Relaxed point defects in Cu3Al (Pmmn)

Each is one defect in a periodic cell, named by the atoms that it adds and removes. Nearby atoms may have rearranged, and its site needn't be the most stable one. Unless it was free, the lattice is the bulk crystal's, which may come from another functional.

One Cu vacancy (Al16Cu47), relaxed in r2SCAN:
63
Lattice="8.3787 -5.1192 0 8.3787 5.1192 0 0 5.1192 8.9848" pbc="T T T"
Al 9.426 -1.36 0.727
Al 5.237 -1.28 0.732
Al 13.615 -1.28 0.732
Cu 5.232 1.28 0.747
Cu 9.426 1.28 0.734
Cu 13.621 1.28 0.747
Al 9.426 3.919 0.727
Cu 7.332 -2.562 1.526
Cu 3.141 0.003 1.526
Cu 7.339 -0.009 1.509
Cu 11.513 -0.009 1.509
Cu 3.141 2.557 1.526
Cu 7.339 2.568 1.509
Cu 11.513 2.568 1.509
Cu 7.332 5.122 1.526
Cu 9.426 -2.579 2.964
Cu 5.248 0 2.979
Cu 9.426 -0.001 2.961
Cu 13.604 0 2.979
Cu 5.248 2.559 2.979
Cu 9.426 2.56 2.961
Cu 13.604 2.559 2.979
Cu 9.426 5.139 2.964
Cu 7.338 -1.283 3.742
Cu 3.135 3.837 3.742
Cu 7.338 3.842 3.742
Cu 11.514 3.842 3.742
Al 3.143 1.28 3.755
Al 7.331 1.28 3.753
Al 11.521 1.28 3.753
Al 7.33 6.399 3.755
Al 9.426 -1.282 5.221
Cu 5.234 1.28 5.24
Cu 9.426 1.28 5.226
Cu 13.618 1.28 5.24
Al 5.237 3.839 5.226
Al 9.426 3.841 5.221
Al 13.615 3.839 5.226
Cu 9.426 6.399 5.242
Cu 7.328 0.001 6.011
Cu 3.137 2.568 6.008
Cu 7.328 2.559 6.011
Cu 11.524 2.559 6.011
Cu 3.146 5.12 6.011
Cu 7.337 5.111 6.008
Cu 11.515 5.111 6.008
Cu 7.337 7.687 6.008
Cu 9.426 0.01 7.448
Cu 9.426 2.55 7.448
Cu 5.232 2.557 7.472
Cu 13.62 2.557 7.472
Cu 5.242 5.122 7.472
Cu 9.426 5.121 7.477
Cu 13.611 5.122 7.472
Cu 9.426 7.677 7.477
Cu 7.35 3.82 8.25
Cu 11.502 3.82 8.25
Cu 3.123 3.859 8.25
Al 7.327 6.399 8.243
Al 11.525 6.399 8.243
Cu 7.35 8.978 8.25
Al 7.37 1.28 8.291
Al 3.103 6.399 8.291

One Al vacancy (Al15Cu48), relaxed in r2SCAN:
63
Lattice="8.3787 -5.1192 0 8.3787 5.1192 0 0 5.1192 8.9848" pbc="T T T"
Al 5.232 -1.28 0.736
Al 13.62 -1.28 0.736
Cu 5.237 1.28 0.744
Cu 13.615 1.28 0.744
Al 9.426 3.839 0.738
Cu 9.426 -3.793 0.751
Cu 9.426 1.233 0.751
Cu 7.352 -2.543 1.504
Cu 3.135 0.003 1.512
Cu 7.352 -0.016 1.504
Cu 11.5 -0.016 1.504
Cu 3.122 2.576 1.504
Cu 7.339 2.556 1.512
Cu 11.513 2.556 1.512
Cu 7.339 5.122 1.512
Cu 9.426 -2.542 2.953
Cu 5.23 0.007 2.977
Cu 9.426 -0.017 2.953
Cu 13.622 0.007 2.977
Cu 9.426 2.548 2.979
Cu 5.243 2.553 2.977
Cu 13.609 2.553 2.977
Cu 9.426 5.131 2.979
Cu 7.34 -1.28 3.722
Cu 3.134 3.839 3.722
Cu 7.336 3.839 3.744
Cu 11.516 3.839 3.744
Al 3.136 1.288 3.751
Al 7.337 1.272 3.751
Al 11.515 1.272 3.751
Al 7.337 6.407 3.751
Al 9.426 -1.28 5.222
Cu 5.237 1.28 5.242
Cu 13.615 1.28 5.242
Al 5.232 3.839 5.226
Al 9.426 3.839 5.241
Al 13.62 3.839 5.226
Cu 9.426 1.284 5.259
Cu 9.426 6.395 5.259
Cu 7.339 -0.002 6.003
Cu 3.134 2.562 6.003
Cu 7.333 2.566 6.013
Cu 11.519 2.566 6.013
Cu 3.134 5.117 6.003
Cu 7.333 5.113 6.013
Cu 11.519 5.113 6.013
Cu 7.339 7.681 6.003
Cu 9.426 0.007 7.474
Cu 5.226 2.553 7.47
Cu 9.426 2.576 7.514
Cu 13.626 2.553 7.47
Cu 5.226 5.126 7.47
Cu 9.426 5.103 7.514
Cu 13.626 5.126 7.47
Cu 9.426 7.672 7.474
Cu 3.134 3.839 8.241
Cu 7.34 8.959 8.241
Al 7.338 1.29 8.255
Cu 7.347 3.839 8.255
Cu 11.506 3.839 8.255
Al 3.135 6.409 8.255
Al 7.338 6.389 8.255
Al 11.514 6.389 8.255
